Relaxed surfaces of Hg4SeS3 (Pmn21)

Miller indices refer to the conventional cell with roughly a = 8.6 Å, b = 7.4 Å, c = 7.0 Å. A slab's termination, or an adsorbate's site, needn't be the most stable one. Unless it was free, the lattice is the bulk crystal's, which may come from another functional.

A (110) slab (24 Hg, 18 S and 6 Se atoms), relaxed in r2SCAN+rVV10:
48
Lattice="6.8842 0 0 0 11.1395 0 0 0 29.895" pbc="T T F"
S 2.633 2.765 7.076
Hg 4.286 1.161 7.537
Hg 0.853 1.305 7.511
S 6.072 10.792 7.708
S 2.645 6.488 8.354
Se 6.026 3.844 8.789
Hg 0.332 6.135 9.064
Hg 3.465 4.354 9.317
Se 2.606 10.452 9.62
Hg 3.367 8.005 10.246
Hg 0.09 10.167 10.325
S 5.975 7.862 10.422
Hg 0.006 3.121 11.158
S 2.577 3.17 11.337
Hg 3.446 0.731 11.631
S 6.014 0.801 11.829
S 2.579 7.185 12.576
Hg 0.014 7.025 12.707
S 6.028 4.673 13.078
Hg 3.469 4.852 13.08
S 2.599 11.137 13.95
Hg 0.059 0.094 14.129
Hg 3.325 8.724 14.468
Se 6.007 8.755 14.485
Se 2.565 3.984 15.41
Hg 6.767 4.015 15.427
Hg 3.501 1.506 15.766
S 6.041 1.602 15.945
Hg 0.027 7.887 16.815
S 2.586 8.066 16.817
Hg 3.456 5.715 17.188
S 6.021 5.554 17.319
S 2.572 0.799 18.066
Hg 0.004 0.868 18.264
S 6.02 9.569 18.558
Hg 3.448 9.618 18.737
S 2.533 4.877 19.473
Hg 3.532 2.572 19.57
Hg 6.81 4.734 19.649
Se 6.048 2.287 20.275
Hg 0.023 8.385 20.578
Hg 3.774 6.605 20.831
Se 2.584 8.895 21.106
S 6.088 6.251 21.541
S 2.63 1.947 22.187
Hg 4.295 0.295 22.384
Hg 0.844 0.438 22.358
S 6.075 9.974 22.819

A (011) slab (48 Hg, 36 S and 12 Se atoms), relaxed in r2SCAN+rVV10 with the first 40 atoms held:
96
Lattice="10.0317 0 0 0 16.8341 0 0 0 29.1621" pbc="T T F"
Se 8.013 0 11.412
S 8.047 4.209 11.38
Se 8.013 8.417 11.412
S 8.047 12.626 11.38
Hg 3.602 2.055 12.077
Hg 3.602 6.362 12.077
Hg 3.602 10.472 12.077
Hg 3.602 14.779 12.077
S 1.251 2.092 13.077
S 1.251 6.325 13.077
S 1.251 10.509 13.077
S 1.251 14.742 13.077
Hg 6.814 4.209 13.607
Hg 6.814 12.626 13.607
Hg 6.793 0 13.772
Hg 6.793 8.417 13.772
S 5.374 2.116 13.92
S 5.374 6.301 13.92
S 5.374 10.533 13.92
S 5.374 14.718 13.92
Hg 0.855 0 14.497
Hg 1.021 4.209 14.485
Hg 0.855 8.417 14.497
Hg 1.021 12.626 14.485
S 8.592 0 15.598
Se 8.626 4.209 15.566
S 8.592 8.417 15.598
Se 8.626 12.626 15.566
Hg 4.239 2.153 16.208
Hg 4.239 6.264 16.208
Hg 4.239 10.57 16.208
Hg 4.239 14.681 16.208
Se 2.706 0 16.419
S 2.74 4.209 16.387
Se 2.706 8.417 16.419
S 2.74 12.626 16.387
Hg 8.326 2.055 17.085
Hg 8.326 6.362 17.085
Hg 8.326 10.472 17.085
Hg 8.326 14.779 17.085
S 6.365 5.625 7.666
S 6.365 14.042 7.666
S 7.128 1.012 7.815
S 7.128 9.429 7.815
Hg 6.738 3.32 7.947
Hg 6.738 11.737 7.947
Hg 8.541 6.116 8.29
Hg 8.541 14.533 8.29
S 0.217 2.751 8.68
S 0.217 11.169 8.68
Hg 0.606 0.442 8.89
S 0.739 6.509 8.949
Hg 0.606 8.859 8.89
S 0.739 14.926 8.949
Hg 5.473 0.365 9.344
Hg 5.473 8.782 9.344
Hg 2.213 3.64 9.543
Hg 2.213 12.057 9.543
S 3.468 0.004 10.526
S 3.468 8.421 10.526
Se 4.343 4.209 10.586
Se 4.343 12.626 10.586
Hg 9.35 2.173 11.505
Hg 9.382 6.242 11.518
Hg 9.35 10.59 11.505
Hg 9.382 14.659 11.518
S 5.967 2.099 18.117
S 5.969 6.32 18.084
S 5.967 10.516 18.117
S 5.969 14.737 18.084
Hg 1.61 4.326 18.677
Hg 1.61 12.743 18.677
S 0.267 2.065 18.771
Hg 1.602 8.185 18.834
S 0.267 10.482 18.771
Hg 1.602 16.602 18.834
S 10.004 6.267 19
S 10.004 14.685 19
Hg 5.698 4.239 19.59
Hg 5.675 8.367 19.607
Hg 5.698 12.656 19.59
Hg 5.675 16.784 19.607
Hg 8.637 2.186 20.553
Hg 8.637 10.603 20.553
S 3.311 8.175 20.719
S 3.311 16.593 20.719
Hg 3.27 2.093 20.836
Se 3.272 4.534 20.754
Hg 3.27 10.51 20.836
Se 3.272 12.952 20.754
Hg 8.261 6.309 20.954
Hg 8.261 14.726 20.954
S 7.394 4.099 21.519
S 7.394 12.516 21.519
Se 7.378 0.166 21.649
Se 7.378 8.583 21.649

A (100) slab (16 Hg, 12 S and 4 Se atoms), relaxed in r2SCAN+rVV10 with the first 16 atoms held:
32
Lattice="6.8842 0 0 0 7.2967 0 0 0 28.9189" pbc="T T F"
S 6.111 1.249 11.279
Hg 3.548 1.305 11.279
Hg 0 6.121 11.279
Se 2.668 6.094 11.279
Hg 0.125 2.463 13.334
S 2.681 2.438 13.395
Hg 3.568 4.834 13.432
S 6.123 4.858 13.371
Hg 3.442 1.176 15.487
Se 6.111 1.202 15.487
Hg 0.106 5.992 15.487
S 2.669 6.048 15.487
Hg 3.568 4.834 17.542
S 2.681 2.438 17.579
Hg 0.125 2.463 17.64
S 6.123 4.858 17.603
Se 6.133 1.38 6.852
S 2.649 5.959 6.932
Hg 3.739 0.772 7.569
Hg 0.323 6.461 7.613
Hg 3.49 4.853 9.042
Hg 0.053 2.413 9.139
S 2.65 2.428 9.17
S 6.079 4.86 9.2
Hg 3.712 0.934 19.35
Hg 0.195 6.448 19.361
S 6.155 1.412 19.809
Se 2.723 5.883 19.831
Hg 0.951 3.524 21.591
Hg 4.396 3.707 21.621
S 2.75 2.034 21.778
S 6.194 5.199 21.763

A (212) slab (40 Hg, 30 S and 10 Se atoms), relaxed in r2SCAN+rVV10 with the first 32 atoms held:
80
Lattice="10.8738 0 0 -4.3584 15.5359 0 0 0 26.7095" pbc="T T F"
Hg 0 1.104 11.204
Hg 3.191 9.021 11.236
Hg 1.511 5.02 11.262
Hg 4.845 12.81 11.321
S 2.101 2.543 11.462
Se 3.747 6.433 11.457
S 5.377 10.316 11.476
S -3.869 14.157 11.473
Hg 1.078 14.432 12.01
Hg 6.948 2.793 12.076
Hg 8.628 6.571 12.131
Hg -0.592 10.582 12.134
Se 9.184 1.838 13.135
S -0.059 5.735 13.148
S 1.568 9.65 13.119
S 3.18 13.498 13.134
Hg 3.191 2.167 13.739
Hg 6.515 9.786 13.706
Hg 4.845 5.956 13.823
Hg -2.847 13.702 13.765
S 5.377 3.462 13.979
S 7.005 7.303 13.976
S -2.257 11.225 13.964
Se -0.611 15.115 13.96
Hg 1.078 7.578 14.513
Hg -0.592 3.728 14.637
Hg 2.59 11.475 14.578
Hg 4.269 15.252 14.634
S 1.568 2.796 15.622
S 3.18 6.644 15.637
Se 4.826 10.52 15.638
S 6.456 14.417 15.651
S -2.857 11.012 7.652
S 4.915 3.231 7.755
S 6.16 7.708 7.841
Se -1.316 15.506 7.784
Hg 5.48 5.463 8.141
Hg -2.139 13.191 8.125
Hg 0.813 0.85 8.177
Hg 4.045 8.561 8.224
Se 4.057 13.124 8.692
S 0.683 5.337 8.778
S 9.661 1.802 8.926
S 2.012 9.537 8.898
Hg 7.866 0.021 9.401
Hg 0.274 7.719 9.391
Hg 9.408 4.676 9.548
Hg 1.822 12.417 9.52
Hg 6.873 10.438 9.599
Hg 3.691 2.669 9.663
S 5.945 0.932 10.61
S 7.327 4.874 10.63
Se -1.739 8.693 10.631
S -0.25 12.638 10.626
Hg 6.399 3.011 16.295
Hg 7.863 6.795 16.325
Se -0.753 8.313 16.345
Hg -1.237 10.995 16.304
S 6.869 0.473 16.381
S 8.595 4.353 16.441
Hg 0.304 14.557 16.382
S 1.038 12.123 16.497
Hg 0.97 0.722 17.116
Hg 2.619 4.642 17.159
Hg 4.203 8.38 17.212
Hg 5.917 12.472 17.234
Hg 0.851 7.63 18.242
Hg 4.07 15.442 18.222
Hg -0.709 3.782 18.323
Se 4.971 3.951 18.332
S 6.359 7.367 18.289
S -2.708 11.667 18.273
S -1.302 15.118 18.262
Hg 3.995 1.715 18.426
Hg 7.274 9.513 18.367
Hg 2.642 11.421 18.394
S 1.07 5.303 19.086
S 2.666 9.089 19.126
S 4.288 13.099 19.085
Se 10.314 1.363 19.204

A (012) slab (32 Hg, 24 S and 8 Se atoms), relaxed in r2SCAN+rVV10 with the first 24 atoms held:
64
Lattice="8.417 0 0 0 16.1357 0 0 0 26.0736" pbc="T T F"
Hg 2.055 4.426 10.995
Hg 6.362 4.426 10.995
S 2.092 1.881 11.216
S 6.325 1.881 11.216
Se 0 8.825 11.731
S 4.209 8.868 11.712
Hg 2.153 10.349 12.007
Hg 6.264 10.349 12.007
Hg 0 1.063 12.442
Hg 4.209 1.225 12.483
S 0 14.676 12.777
Se 4.209 14.718 12.757
S 2.116 5.538 13.296
S 6.301 5.538 13.296
Hg 4.209 7.005 13.446
Hg 0 6.933 13.596
Hg 2.055 13.962 14.108
Hg 6.362 13.962 14.108
S 2.092 11.417 14.329
S 6.325 11.417 14.329
Se 0 2.226 14.844
S 4.209 2.268 14.825
Hg 2.153 3.749 15.12
Hg 6.264 3.749 15.12
S 1.958 2.601 6.933
S 6.426 2.592 6.928
Hg 4.193 3.276 7.453
Hg 8.393 3.701 7.907
S 2.139 8.434 7.859
S 6.278 8.435 7.859
Se 8.404 15.376 8.218
S 4.194 15.566 8.304
Hg 2.075 0.763 8.8
Hg 6.312 0.756 8.803
Hg 2.123 10.541 8.839
Hg 6.277 10.541 8.841
Hg 8.415 7.811 9.177
Hg 4.207 7.69 9.329
Se 4.207 5.098 9.599
S 8.416 5.314 9.779
Hg 4.152 14.09 10.199
S 2.103 12.348 10.313
S 6.248 12.349 10.314
Hg 8.366 14.085 10.359
Hg 0.083 10.677 15.719
Hg 4.303 10.818 15.735
S 7.875 8.139 15.834
Se 3.617 8.207 15.807
S 1.838 15.194 16.341
S 6.064 15.164 16.346
Hg 3.916 0.522 16.771
Hg 1.072 6.694 16.775
Hg 5.323 6.708 16.762
Hg 8.094 0.458 16.93
S 6.786 4.955 17.433
S 2.55 4.963 17.459
Hg 6.334 13.028 17.62
Hg 2.166 13.072 17.587
S 4.191 11.773 18.068
Se 0.011 11.669 18.165
Hg 1.307 3.129 18.433
Hg 5.585 3.103 18.46
Se 3.722 1.614 19.115
S 7.948 1.703 19.068

A (120) slab (48 Hg, 36 S and 12 Se atoms), relaxed in r2SCAN+rVV10:
96
Lattice="6.8842 0 0 0 18.3474 0 0 0 33.606" pbc="T T F"
S 6.092 15.583 7.071
S 2.647 0.375 7.425
Hg 4.302 17.054 7.392
Hg 0.852 17.22 7.421
S 6.076 4.711 7.754
Se 2.622 7.462 7.976
Hg 3.777 5.218 8.448
Se 6.132 11.868 8.427
Hg 0.255 6.728 8.679
S 2.588 14.609 8.859
Hg 3.757 12.455 9.177
S 6.044 0.826 9.327
Hg 0.12 14.126 9.357
Hg 6.862 3.189 9.634
Hg 3.625 1.234 9.937
S 2.559 3.496 9.879
Hg 3.476 8.286 10.332
S 6.055 8.188 10.445
Hg 0.044 10.614 10.589
S 2.629 10.692 10.654
Hg 3.483 15.46 11.066
S 6.048 15.439 11.269
Hg 6.807 17.925 11.359
Se 2.587 17.893 11.641
Se 6.07 4.288 11.998
Hg 3.408 4.422 12.158
S 2.62 6.838 12.319
Hg 0.048 6.772 12.399
S 6.063 11.552 12.834
Hg 3.486 11.617 12.887
S 2.616 14.024 13.069
Hg 0.053 13.929 13.185
S 6.068 0.479 13.67
Hg 3.536 0.536 13.969
Hg 0.058 2.856 14.05
S 2.624 2.921 14.054
Hg 3.503 7.707 14.542
S 6.064 7.706 14.592
Hg 6.817 10.144 14.816
Se 2.605 10.175 14.897
Hg 3.372 14.971 15.273
Se 6.046 14.961 15.432
Hg 0.109 17.439 15.568
S 2.643 17.373 15.787
Hg 3.543 3.964 16.21
S 6.086 3.8 16.264
Hg 0.089 6.173 16.432
S 2.635 6.311 16.514
S 6.077 11.077 17.092
Hg 3.531 11.215 17.174
S 2.644 13.588 17.342
Hg 0.101 13.424 17.396
S 6.085 0.014 17.819
Hg 3.551 18.297 18.038
Se 2.603 2.427 18.174
Hg 6.814 2.417 18.333
Se 6.047 7.213 18.709
Hg 3.375 7.244 18.79
S 2.622 9.682 19.014
Hg 0.061 9.681 19.064
Hg 3.5 14.532 19.556
S 6.067 14.466 19.552
Hg 0.094 16.852 19.637
S 2.626 16.909 19.936
Hg 3.495 3.459 20.421
S 6.058 3.364 20.537
Hg 0.044 5.771 20.719
S 2.621 5.836 20.771
Hg 3.49 10.616 21.207
S 6.062 10.55 21.287
Hg 6.85 12.966 21.448
Se 2.628 13.1 21.608
Se 6.029 17.843 21.965
Hg 3.365 17.81 22.247
S 2.606 1.949 22.337
Hg 0.04 1.928 22.54
S 6.071 6.696 22.952
Hg 3.486 6.774 23.017
S 2.613 9.2 23.161
Hg 0.033 9.101 23.274
S 6.001 13.892 23.727
Hg 0.183 16.154 23.669
Hg 3.42 14.199 23.972
Hg 3.562 3.262 24.248
S 2.602 16.562 24.279
Hg 0.315 4.933 24.429
S 6.03 2.779 24.747
Hg 3.698 10.66 24.927
Se 2.689 5.52 25.179
Hg 0.335 12.17 25.158
Se 6.064 9.926 25.63
S 2.634 12.676 25.852
Hg 4.294 0.168 26.185
Hg 0.86 0.334 26.214
S 6.089 17.013 26.181
S 2.65 1.805 26.535

A (102) slab (32 Hg, 24 S and 8 Se atoms), relaxed in r2SCAN+rVV10 with the first 20 atoms held:
64
Lattice="7.2967 0 0 0 18.1873 0 0 0 26.8749" pbc="T T F"
S 2.438 0.944 11.849
Hg 6.121 7.791 11.752
S 4.858 10.015 11.84
Hg 1.305 16.844 11.85
S 6.048 2.885 12.629
Hg 2.463 9.646 12.646
Se 1.202 11.979 12.629
Hg 4.834 0.643 12.683
Hg 1.176 2.592 13.345
S 2.438 4.817 13.433
Hg 5.992 11.646 13.443
S 4.858 13.933 13.442
Hg 4.834 4.447 14.239
Se 6.094 6.781 14.222
S 1.249 15.874 14.222
Hg 2.463 13.632 14.276
Hg 6.121 15.582 14.938
Hg 1.305 6.448 15.036
S 2.438 8.735 15.035
S 4.858 17.806 15.026
S 5.059 16.536 6.809
Se 6.004 9.501 7.567
Hg 2.932 17.253 7.608
S 1.158 0.582 7.718
Hg 5.543 14.724 8.181
S 2.38 11.52 8.418
S 4.795 2.229 8.495
Hg 6.182 0.17 8.702
Hg 5.258 7.508 8.768
Hg 0.893 9.664 9.043
Se 1.147 4.33 9.094
Hg 4.574 10.944 9.445
Hg 2.469 2.049 9.48
S 6.058 13.111 9.779
S 2.38 15.398 10.014
Hg 6.183 3.519 10.11
Hg 1.453 13.068 10.202
S 4.804 5.942 10.441
S 1.237 8.114 10.98
Hg 2.183 5.539 11.055
Se 6.074 17.12 11.059
Hg 4.517 14.95 11.188
S 6.079 10.459 15.702
Hg 2.326 17.689 15.796
Se 1.275 1.868 15.917
Hg 4.623 8.122 16.029
Hg 6.071 1.326 16.501
S 4.666 3.542 16.621
S 2.504 12.361 16.553
Hg 5.026 12.442 16.766
Hg 0.841 9.858 17
Hg 6.433 4.942 17.343
Se 6.418 14.486 17.446
Hg 2.234 14.482 17.54
S 1.335 5.858 17.599
Hg 2.301 3.783 18.331
S 5.408 7.461 18.265
Hg 5.117 16.52 18.291
S 2.538 16.678 18.262
S 5.813 0.562 19.032
Hg 3.376 8.413 18.954
Hg 0.804 0.966 19.361
Se 1.372 9.693 19.437
S 2.871 1.969 19.732

A (120) slab (48 Hg, 36 S and 12 Se atoms), relaxed in r2SCAN+rVV10:
96
Lattice="6.8842 0 0 0 18.3474 0 0 0 33.7411" pbc="T T F"
Se 6.052 1.026 6.973
Hg 4.272 2.668 7.309
Hg 0.844 2.763 7.428
S 2.606 4.323 7.458
S 6.047 8.297 7.926
Hg 4.26 9.782 8.228
Hg 0.816 9.937 8.25
S 2.605 11.454 8.252
S 6.004 15.579 8.766
S 2.565 0.389 9.139
Hg 4.196 17.033 9.103
Hg 0.693 17.304 9.081
S 6.025 4.664 9.418
Se 2.573 7.435 9.754
Hg 3.595 5.047 10.012
Hg 0.036 6.85 10.232
Se 6.019 11.94 10.227
S 2.571 14.672 10.588
Hg 3.461 12.344 10.798
Hg 0.11 14.228 11.026
S 5.997 0.768 11.112
Hg 6.849 3.127 11.252
Hg 3.605 1.284 11.675
S 2.492 3.505 11.683
Hg 3.398 8.272 12.095
S 5.982 8.165 12.169
Hg 6.846 10.584 12.307
S 2.544 10.675 12.457
Hg 3.452 15.387 12.835
S 6.008 15.454 12.993
Hg 6.728 17.964 13.232
Se 2.528 17.872 13.299
Se 6.008 4.267 13.632
Hg 3.385 4.462 13.994
Hg 0 6.726 14.099
S 2.56 6.85 14.089
S 6.013 11.516 14.578
Hg 3.459 11.674 14.646
Hg 0.011 13.888 14.828
S 2.568 14.052 14.865
S 5.998 0.481 15.506
Hg 3.438 0.521 15.576
Hg 6.871 2.888 15.7
S 2.553 2.918 15.823
Hg 3.444 7.742 16.328
S 5.999 7.709 16.276
Hg 6.746 10.139 16.61
Se 2.538 10.201 16.637
Se 5.98 14.91 17.104
Hg 3.304 14.971 17.131
Hg 0.002 17.368 17.413
S 2.557 17.402 17.465
S 5.995 3.846 17.918
Hg 3.429 3.876 18.041
Hg 6.88 6.242 18.166
S 2.556 6.282 18.235
S 6.01 11.058 18.876
Hg 3.453 11.223 18.913
Hg 0.017 13.437 19.095
S 2.571 13.595 19.163
Hg 3.442 0.037 19.642
Hg 6.827 2.301 19.748
S 6.002 18.261 19.652
Se 2.566 2.496 20.109
Se 5.97 7.239 20.443
Hg 3.286 7.146 20.509
S 2.566 9.656 20.748
Hg 0.01 9.724 20.906
S 5.986 14.436 21.284
Hg 3.404 14.527 21.434
Hg 6.84 16.838 21.646
S 2.54 16.946 21.572
S 5.934 3.259 22.058
Hg 0.163 5.48 22.066
Hg 3.406 3.636 22.489
S 2.554 5.995 22.629
Hg 3.552 10.883 22.715
Hg 0.019 12.767 22.943
S 6.013 10.438 23.153
Se 2.576 13.17 23.514
Hg 3.478 18.26 23.509
Hg 0.153 1.716 23.729
Se 6.015 17.675 23.987
S 2.583 2.099 24.323
S 6.007 6.374 24.602
Hg 0.754 8.078 24.638
Hg 4.135 7.807 24.66
S 2.562 9.532 24.975
S 6.047 13.657 25.489
Hg 4.258 15.174 25.491
Hg 0.818 15.329 25.513
S 2.605 16.814 25.815
S 6.048 2.44 26.283
Hg 4.287 4.001 26.314
Hg 0.83 4.095 26.432
Se 2.61 5.737 26.768

A (012) slab (32 Hg, 24 S and 8 Se atoms), relaxed in r2SCAN+rVV10 with the first 24 atoms held:
64
Lattice="8.417 0 0 0 16.1357 0 0 0 26.0804" pbc="T T F"
Se 0 15.424 10.919
S 4.209 15.467 10.9
Hg 2.153 0.812 11.195
Hg 6.264 0.812 11.195
Hg 0 7.662 11.631
Hg 4.209 7.824 11.671
Se 4.209 5.182 11.945
S 0 5.139 11.965
S 2.116 12.137 12.484
S 6.301 12.137 12.484
Hg 4.209 13.604 12.634
Hg 0 13.532 12.784
Hg 2.055 4.426 13.296
Hg 6.362 4.426 13.296
S 2.092 1.881 13.517
S 6.325 1.881 13.517
Se 0 8.825 14.033
S 4.209 8.868 14.013
Hg 2.153 10.349 14.308
Hg 6.264 10.349 14.308
Hg 0 1.063 14.744
Hg 4.209 1.225 14.784
S 0 14.676 15.079
Se 4.209 14.718 15.058
S 2.106 14.95 7.103
S 6.318 14.951 7.103
S 4.189 6.022 7.534
Se 8.396 5.964 7.464
Hg 2.073 0.912 8.056
Hg 6.328 0.913 8.056
Hg 0.005 14.048 8.4
Hg 2.116 7.072 8.519
Hg 6.248 7.073 8.523
Hg 4.213 14.124 8.477
Se 4.21 11.547 8.6
S 8.415 11.596 8.694
Hg 4.174 4.399 9.399
S 2.084 2.797 9.458
S 6.279 2.796 9.459
Hg 8.381 4.428 9.528
Hg 2.069 11.337 10.059
Hg 6.349 11.347 10.069
S 2.087 8.568 10.468
S 6.332 8.568 10.468
S 1.804 5.737 15.495
S 6.035 5.635 15.554
Hg 3.673 7.405 16.064
Hg 7.872 7.318 16.185
Hg 1.899 13.615 16.165
S 7.037 11.465 16.505
Hg 7.17 3.853 16.614
S 2.873 11.398 16.582
Hg 2.51 3.745 16.657
Hg 6.052 13.729 16.689
S 4.455 2.372 17.168
Se 0.343 2.115 17.273
Hg 1.4 9.838 17.617
Hg 5.696 9.842 17.644
Hg 3.433 0.422 18.062
Se 4.087 8.159 18.444
S 8.265 8.259 18.388
S 5.982 15.176 18.713
Hg 8.304 15.274 18.689
S 2.185 14.71 18.792

A (112) slab (32 Hg, 24 S and 8 Se atoms), relaxed in r2SCAN+rVV10 with the first 24 atoms held:
64
Lattice="11.1395 0 0 -1.5804 12.9994 0 0 0 25.5717" pbc="T T F"
S 4.796 10.645 10.719
Hg 3.925 5.719 10.758
S 4.781 3.358 11.21
Hg 2.454 11.553 11.174
Hg -0.014 4.664 11.44
Se 0.812 9.481 11.431
Se 0.788 2.184 11.928
Hg 9.499 10.345 11.951
Hg 7.19 3.408 12.076
S 7.958 8.32 12.171
Hg 5.55 9.076 12.595
S 7.943 1.033 12.662
Hg 3.24 2.271 12.934
S 3.961 7.112 12.91
Hg 1.614 7.952 13.445
S 2.418 12.875 13.37
S 0.016 5.968 13.639
Hg 10.285 1.043 13.677
Hg 8.814 6.876 14.093
S 9.561 11.681 14.13
Se 7.172 4.804 14.351
Hg 4.766 12.987 14.36
Se 5.567 10.506 14.848
Hg 4.719 5.669 14.871
S 3.941 4.112 7.104
S 2.3 9.049 7.421
Hg 1.843 3.239 7.521
S -0.113 1.908 7.56
S 9.553 7.88 8.085
Hg 1.868 11.216 8.123
Se 7.207 1.135 8.199
Hg 5.177 2.65 8.562
Hg 9.156 2.905 8.805
Se 5.53 6.642 8.796
Hg 9.059 10.019 8.824
Hg 4.309 8.86 8.949
Hg 0.722 7.773 9.22
S 3.311 0.247 9.274
Hg 0.836 0.777 9.694
S 1.591 5.52 9.71
Hg 7.791 7.096 9.914
S 8.604 11.942 10.075
Hg 5.973 12.963 10.432
S 8.746 4.624 10.475
S 3.03 3.708 15.014
Hg 1.019 11.496 14.979
S 1.303 9.148 15.689
S 10.373 2.449 15.806
Hg 0.766 4.91 15.816
Hg 8.349 10.401 15.899
Hg 3.797 9.057 15.97
S 8.11 7.991 16.334
S 6.227 1.529 16.428
Hg 3.244 1.838 16.445
Hg 8.167 3.514 16.557
S 3.995 6.8 17.071
Hg 0.107 0.562 17.166
Hg 7.804 0.093 17.371
Hg 9.898 6.887 17.48
Se 0.957 12.754 17.53
Hg 6.065 5.997 17.848
S 8.037 11.822 18.098
Se 0.693 5.591 18.227
S 7.913 4.823 18.617
